Relaxed structures from a DFT study of these cases:
- a top Zn atom (originally bonded to 3 O) carrying 1 acac (the surface has 1 H on its O atoms) on bare wurtzite ZnO(10-10)
- the reaction Zn* + Hacac(g) → Zn(acac)* + H* (on O) at a top Zn atom (originally bonded to 3 O) on bare wurtzite ZnO(10-10)

They can include metastable forms and reference structures, such as a clean host or a free molecule. Learned potentials proposed many of the starting structures, and made any amorphous part.

A slab (C5H8O66Zn64), relaxed in r2SCAN+rVV10 with the first 64 atoms held:
143
Lattice="12.232 0 0 -5.4269 10.9622 0 0 0 30" pbc="T T F"
O 2.527 0.332 6
O 8.643 0.332 6
O 4.228 3.072 6
O 10.344 3.072 6
O -0.187 5.813 6
O 5.929 5.813 6
O 1.514 8.554 6
O 7.63 8.554 6
Zn 0.992 1.289 6.344
Zn 7.108 1.289 6.344
Zn 2.693 4.03 6.344
Zn 8.809 4.03 6.344
Zn -1.722 6.77 6.344
Zn 4.394 6.77 6.344
Zn -0.02 9.511 6.344
Zn 6.096 9.511 6.344
Zn 3.892 1.382 6.815
Zn 10.008 1.382 6.815
Zn -0.522 4.123 6.815
Zn 5.593 4.123 6.815
Zn 1.179 6.863 6.815
Zn 7.295 6.863 6.815
Zn -3.236 9.604 6.815
Zn 2.88 9.604 6.815
O 5.562 0.35 6.964
O 11.678 0.35 6.964
O 1.147 3.091 6.964
O 7.263 3.091 6.964
O 2.848 5.832 6.964
O 8.964 5.832 6.964
O -1.566 8.572 6.964
O 4.55 8.572 6.964
O 3.349 1.715 8.765
O 9.465 1.715 8.765
O -1.066 4.455 8.765
O 5.05 4.455 8.765
O 0.635 7.196 8.765
O 6.751 7.196 8.765
O -3.779 9.936 8.765
O 2.336 9.936 8.765
Zn 6.102 0.01 8.878
Zn 12.218 0.01 8.878
Zn 1.687 2.75 8.878
Zn 7.803 2.75 8.878
Zn 3.389 5.491 8.878
Zn 9.505 5.491 8.878
Zn -1.026 8.231 8.878
Zn 5.09 8.231 8.878
Zn 3.021 0.02 9.675
Zn 9.136 0.02 9.675
Zn 4.722 2.76 9.675
Zn 10.838 2.76 9.675
Zn 0.307 5.501 9.675
Zn 6.423 5.501 9.675
Zn 2.008 8.242 9.675
Zn 8.124 8.242 9.675
O 0.285 1.722 9.758
O 6.401 1.722 9.758
O 1.986 4.463 9.758
O 8.102 4.463 9.758
O -2.428 7.203 9.758
O 3.688 7.203 9.758
O -0.727 9.944 9.758
O 5.389 9.944 9.758
O 7.584 8.579 11.522
O 2.503 0.348 11.561
O 8.585 0.363 11.552
Zn 0.823 1.381 11.639
O 4.226 3.09 11.602
O 10.308 3.094 11.56
Zn 2.541 4.12 11.642
Zn 8.616 4.117 11.631
O -0.2 5.819 11.564
O 5.897 5.821 11.553
Zn -1.871 6.861 11.609
Zn 4.232 6.868 11.636
O 1.465 8.568 11.559
Zn -0.203 9.63 11.634
Zn 5.915 9.614 11.643
Zn 6.902 1.407 11.656
Zn 9.986 1.382 12.439
Zn -0.508 4.1 12.43
Zn 1.202 6.853 12.433
Zn 7.305 6.871 12.431
Zn -3.262 9.584 12.446
Zn 2.856 9.619 12.434
O 11.657 0.36 12.543
Zn 3.877 1.374 12.493
Zn 5.61 4.16 12.533
O 8.983 5.831 12.511
O -1.576 8.552 12.532
O 4.513 8.58 12.532
O 5.548 0.339 12.576
O 1.158 3.078 12.566
O 7.258 3.091 12.571
O 2.859 5.819 12.57
O 6.782 7.22 14.249
O -1.076 4.477 14.349
O -3.791 9.89 14.293
O 3.355 1.666 14.426
O 9.441 1.721 14.354
Zn 9.422 5.426 14.38
O 0.606 7.196 14.355
Zn 5.103 8.207 14.443
Zn -1.02 8.305 14.401
O 2.31 9.947 14.354
Zn 0.002 0 14.471
Zn 6.051 0.019 14.538
Zn 1.696 2.72 14.515
Zn 7.763 2.783 14.533
O 5.132 4.505 14.467
Zn 3.431 5.484 14.51
Zn -1.237 2.655 14.947
Zn 0.519 5.367 14.911
Zn 2.175 8.139 14.943
Zn 3.885 10.866 14.945
Zn 4.88 2.684 15.001
Zn -2.342 10.818 15.115
O 0.296 1.698 15.33
O 6.413 1.704 15.344
O 2.045 4.429 15.316
O 8.132 4.461 15.339
Zn 6.59 5.564 15.315
O -2.463 7.205 15.292
O 3.714 7.199 15.321
O 5.424 9.909 15.287
Zn 7.976 8.268 15.386
O -0.732 9.907 15.363
H -2.261 7.072 16.226
O 6.989 6.931 16.833
O -3.869 9.403 16.968
H 4.386 6.622 17.464
H 0.507 0.744 17.724
C 6.294 7.437 17.79
C -4.718 9.616 17.898
C 5.135 6.623 18.266
C 6.553 8.693 18.341
H 5.455 5.592 18.432
C 0.76 0.021 18.508
H 1.782 0.237 18.826
H 5.897 9.017 19.137
H 4.687 7.019 19.175
H 0.08 0.138 19.349

A slab (C5H8O66Zn64), relaxed in r2SCAN+rVV10 with the first 64 atoms held:
143
Lattice="12.232 0 0 -5.4269 10.9622 0 0 0 30" pbc="T T F"
O 2.527 0.332 6
O 8.643 0.332 6
O 4.228 3.072 6
O 10.344 3.072 6
O -0.187 5.813 6
O 5.929 5.813 6
O 1.514 8.554 6
O 7.63 8.554 6
Zn 0.992 1.289 6.344
Zn 7.108 1.289 6.344
Zn 2.693 4.03 6.344
Zn 8.809 4.03 6.344
Zn -1.722 6.77 6.344
Zn 4.394 6.77 6.344
Zn -0.02 9.511 6.344
Zn 6.096 9.511 6.344
Zn 3.892 1.382 6.815
Zn 10.008 1.382 6.815
Zn -0.522 4.123 6.815
Zn 5.593 4.123 6.815
Zn 1.179 6.863 6.815
Zn 7.295 6.863 6.815
Zn -3.236 9.604 6.815
Zn 2.88 9.604 6.815
O 5.562 0.35 6.964
O 11.678 0.35 6.964
O 1.147 3.091 6.964
O 7.263 3.091 6.964
O 2.848 5.832 6.964
O 8.964 5.832 6.964
O -1.566 8.572 6.964
O 4.55 8.572 6.964
O 3.349 1.715 8.765
O 9.465 1.715 8.765
O -1.066 4.455 8.765
O 5.05 4.455 8.765
O 0.635 7.196 8.765
O 6.751 7.196 8.765
O -3.779 9.936 8.765
O 2.336 9.936 8.765
Zn 6.102 0.01 8.878
Zn 12.218 0.01 8.878
Zn 1.687 2.75 8.878
Zn 7.803 2.75 8.878
Zn 3.389 5.491 8.878
Zn 9.505 5.491 8.878
Zn -1.026 8.231 8.878
Zn 5.09 8.231 8.878
Zn 3.021 0.02 9.675
Zn 9.136 0.02 9.675
Zn 4.722 2.76 9.675
Zn 10.838 2.76 9.675
Zn 0.307 5.501 9.675
Zn 6.423 5.501 9.675
Zn 2.008 8.242 9.675
Zn 8.124 8.242 9.675
O 0.285 1.722 9.758
O 6.401 1.722 9.758
O 1.986 4.463 9.758
O 8.102 4.463 9.758
O -2.428 7.203 9.758
O 3.688 7.203 9.758
O -0.727 9.944 9.758
O 5.389 9.944 9.758
O 5.881 5.838 11.521
O 2.509 0.321 11.605
O 8.605 0.364 11.559
Zn 0.838 1.375 11.642
Zn 6.913 1.388 11.634
O 4.198 3.08 11.56
O 10.33 3.076 11.565
Zn 2.53 4.129 11.639
Zn 8.656 4.112 11.608
O -0.226 5.829 11.56
Zn -1.893 6.894 11.631
Zn 4.215 6.876 11.643
O 1.456 8.587 11.552
O 7.606 8.575 11.553
Zn 5.929 9.602 11.637
Zn -0.226 9.634 11.657
Zn 10.026 1.359 12.432
Zn -0.498 4.114 12.43
Zn 5.597 4.147 12.44
Zn 7.29 6.846 12.427
Zn 1.163 6.88 12.439
Zn 2.851 9.615 12.435
Zn 3.891 1.397 12.5
O 7.272 3.097 12.529
O 2.821 5.837 12.541
O 8.967 5.805 12.511
O 4.518 8.591 12.531
Zn -3.265 9.569 12.535
O 11.688 0.335 12.571
O 5.559 0.358 12.578
O 1.158 3.076 12.568
O -1.576 8.566 12.573
O 6.742 7.16 14.245
O -1.086 4.456 14.349
O 5.084 4.489 14.282
O 3.402 1.738 14.435
O 9.455 1.74 14.354
Zn 7.737 2.703 14.397
Zn -2.705 5.59 14.38
O 0.617 7.216 14.355
Zn 5.113 8.226 14.442
O 2.314 9.959 14.354
Zn 6.066 0.051 14.54
Zn 1.718 2.751 14.516
Zn 3.401 5.479 14.466
Zn -1.079 8.25 14.536
O -3.786 9.842 14.471
Zn 6.814 10.933 14.512
Zn -1.178 2.632 14.91
Zn 0.475 5.408 14.947
Zn 2.188 8.139 14.944
Zn 3.877 10.879 14.944
Zn -2.268 10.881 15.004
Zn 4.9 2.791 15.138
O 0.34 1.682 15.316
O 2.013 4.461 15.332
O 8.086 4.485 15.284
O -2.42 7.174 15.343
O 3.729 7.185 15.286
Zn 8.138 8.06 15.312
O -0.71 9.938 15.346
O 5.402 9.917 15.324
O 6.429 1.742 15.365
Zn 6.336 5.614 15.372
H 8.289 4.365 16.22
O 7.078 7.064 16.827
O 5.491 4.714 16.941
H 6.172 9.514 17.477
H 2.955 4.621 17.697
C 6.31 7.442 17.788
C 4.917 5.366 17.878
C 5.308 6.636 18.333
C 6.507 8.84 18.276
H 7.571 9.022 18.447
C 3.719 4.699 18.48
H 3.981 3.681 18.776
H 4.722 7.067 19.132
H 5.947 9.053 19.184
H 3.314 5.239 19.334

A slab (C5H8O66Zn64), relaxed in r2SCAN+rVV10 with the first 64 atoms held:
143
Lattice="12.232 0 0 -5.4269 10.9622 0 0 0 30" pbc="T T F"
O 2.527 0.332 6
O 8.643 0.332 6
O 4.228 3.072 6
O 10.344 3.072 6
O -0.187 5.813 6
O 5.929 5.813 6
O 1.514 8.554 6
O 7.63 8.554 6
Zn 0.992 1.289 6.344
Zn 7.108 1.289 6.344
Zn 2.693 4.03 6.344
Zn 8.809 4.03 6.344
Zn -1.722 6.77 6.344
Zn 4.394 6.77 6.344
Zn -0.02 9.511 6.344
Zn 6.096 9.511 6.344
Zn 3.892 1.382 6.815
Zn 10.008 1.382 6.815
Zn -0.522 4.123 6.815
Zn 5.593 4.123 6.815
Zn 1.179 6.863 6.815
Zn 7.295 6.863 6.815
Zn -3.236 9.604 6.815
Zn 2.88 9.604 6.815
O 5.562 0.35 6.964
O 11.678 0.35 6.964
O 1.147 3.091 6.964
O 7.263 3.091 6.964
O 2.848 5.832 6.964
O 8.964 5.832 6.964
O -1.566 8.572 6.964
O 4.55 8.572 6.964
O 3.349 1.715 8.765
O 9.465 1.715 8.765
O -1.066 4.455 8.765
O 5.05 4.455 8.765
O 0.635 7.196 8.765
O 6.751 7.196 8.765
O -3.779 9.936 8.765
O 2.336 9.936 8.765
Zn 6.102 0.01 8.878
Zn 12.218 0.01 8.878
Zn 1.687 2.75 8.878
Zn 7.803 2.75 8.878
Zn 3.389 5.491 8.878
Zn 9.505 5.491 8.878
Zn -1.026 8.231 8.878
Zn 5.09 8.231 8.878
Zn 3.021 0.02 9.675
Zn 9.136 0.02 9.675
Zn 4.722 2.76 9.675
Zn 10.838 2.76 9.675
Zn 0.307 5.501 9.675
Zn 6.423 5.501 9.675
Zn 2.008 8.242 9.675
Zn 8.124 8.242 9.675
O 0.285 1.722 9.758
O 6.401 1.722 9.758
O 1.986 4.463 9.758
O 8.102 4.463 9.758
O -2.428 7.203 9.758
O 3.688 7.203 9.758
O -0.727 9.944 9.758
O 5.389 9.944 9.758
O 7.583 8.579 11.524
O 2.505 0.353 11.557
O 8.581 0.366 11.55
Zn 0.824 1.379 11.638
O 4.226 3.07 11.611
O 10.308 3.101 11.559
Zn 2.547 4.113 11.64
Zn 8.615 4.12 11.63
O -0.202 5.818 11.564
O 5.897 5.819 11.556
Zn -1.875 6.858 11.611
Zn 4.232 6.87 11.638
O 1.47 8.568 11.559
Zn -0.193 9.634 11.63
Zn 5.914 9.616 11.643
Zn 6.899 1.411 11.657
Zn 9.98 1.389 12.437
Zn -0.497 4.096 12.427
Zn 1.211 6.847 12.427
Zn 7.295 6.881 12.437
Zn -3.254 9.591 12.437
Zn 2.858 9.622 12.437
O 11.648 0.367 12.532
Zn 3.868 1.357 12.527
Zn 5.603 4.151 12.526
O 8.969 5.833 12.515
O -1.572 8.556 12.515
O 4.515 8.582 12.531
O 5.552 0.34 12.581
O 1.167 3.073 12.564
O 7.261 3.094 12.58
O 2.866 5.812 12.564
O -1.066 4.476 14.344
O 0.618 7.19 14.344
O 6.766 7.23 14.267
O -3.802 9.91 14.267
O 9.439 1.731 14.354
Zn 9.44 5.422 14.373
Zn -0.996 8.317 14.374
O 2.312 9.955 14.354
Zn -0.006 0.018 14.46
Zn 6.051 0.03 14.539
O 3.356 1.617 14.468
Zn 1.714 2.703 14.514
Zn 7.761 2.783 14.538
O 5.143 4.495 14.468
Zn 3.441 5.484 14.513
Zn 5.084 8.218 14.459
Zn -1.232 2.656 14.945
Zn 0.535 5.361 14.902
Zn 2.176 8.145 14.943
Zn 3.887 10.874 14.946
Zn 4.863 2.674 15.01
Zn 6.627 5.565 15.243
O -2.433 7.204 15.233
Zn -2.372 10.773 15.244
O 0.299 1.704 15.315
O 2.058 4.417 15.302
O 3.708 7.196 15.313
O 5.427 9.918 15.281
O 6.412 1.713 15.361
O 8.154 4.461 15.37
Zn 7.989 8.327 15.351
O -0.705 9.896 15.372
H -2.228 7.077 16.171
O 7.295 7.055 16.845
O -3.412 9.517 16.846
H 8.02 4.718 17.813
H -0.997 9.912 17.816
C 8.019 6.822 17.872
C -2.881 8.972 17.873
C -3.227 7.699 18.365
C 7.797 5.503 18.543
C -1.801 9.76 18.545
H 6.74 5.411 18.803
H -2.192 10.747 18.806
H -2.699 7.372 19.25
H 8.405 5.37 19.435
H -1.411 9.276 19.437
